Relaxed structures: F-43m GaAs(110) on Pm-3m TlCl(110)

1 cell of GaAs(110) on 1 of TlCl(110), with [1-10] along [001]; the film is strained by −5.0% and −5.0% in the plane and +3.3% along its normal. The learned potential PET-MAD placed the film on the substrate, for up to three pairs of terminations. DFT then relaxed up to 6 Å on each side of the interface, with the rest of the substrate held and the rest of the film rigid, and the same atoms of each slab alone.

The interface (12 As, 7 Cl, 12 Ga and 7 Tl atoms), relaxed in r2SCAN+rVV10:
38
Lattice="3.7962 0 0 0 5.3686 0 0 0 56" pbc="T T F"
Cl 1.888 2.689 7.034
Tl 3.785 5.367 6.966
Cl 1.896 0 9.594
Tl 0.003 2.684 9.649
Tl 0 0 12.4
Cl 1.898 2.684 12.4
Cl 1.898 0 15.084
Tl 0 2.684 15.084
Tl 0 0 17.769
Cl 1.898 2.684 17.769
Cl 1.898 5.286 20.341
Tl 3.792 2.772 20.424
Tl 0.005 0.542 23.156
Cl 1.905 2.855 23.892
As 0.01 5.209 25.961
Ga 1.908 3.811 26.165
Ga 0.01 0.943 28.104
As 1.908 2.371 28.108
Ga 1.908 3.643 30.175
As 0.01 5.066 30.181
Ga 0.01 0.961 32.244
As 1.908 2.377 32.244
Ga 1.908 3.646 34.307
As 0.01 5.061 34.307
Ga 0.01 0.961 36.37
As 1.908 2.377 36.37
Ga 1.908 3.646 38.433
As 0.01 5.061 38.433
Ga 0.01 0.961 40.496
As 1.908 2.377 40.496
Ga 1.908 3.646 42.559
As 0.01 5.061 42.559
Ga 0.012 0.983 44.59
As 1.91 2.407 44.647
As 0.013 5.063 46.634
Ga 1.912 3.63 46.792
Ga 0.005 1.386 48.321
As 1.904 2.602 49.039

The strained slab of F-43m GaAs(110) alone (12 As and 12 Ga atoms), relaxed in r2SCAN+rVV10:
24
Lattice="3.7962 0 0 0 5.3686 0 0 0 38.4" pbc="T T F"
As 0.007 5.289 7.545
Ga 1.905 4.071 8.27
Ga 0.009 0.94 9.796
As 1.907 2.381 9.956
As 0.009 5.098 11.941
Ga 1.907 3.669 12.009
Ga 0.008 0.966 14.043
As 1.906 2.381 14.043
Ga 1.906 3.65 16.106
As 0.008 5.066 16.105
Ga 0.008 0.966 18.169
As 1.906 2.381 18.169
Ga 1.906 3.65 20.232
As 0.008 5.066 20.232
Ga 0.008 0.966 22.295
As 1.906 2.381 22.295
Ga 1.906 3.65 24.358
As 0.008 5.066 24.358
Ga 0.01 0.987 26.389
As 1.908 2.411 26.446
As 0.011 5.067 28.433
Ga 1.91 3.634 28.591
Ga 0.003 1.39 30.12
As 1.902 2.607 30.838
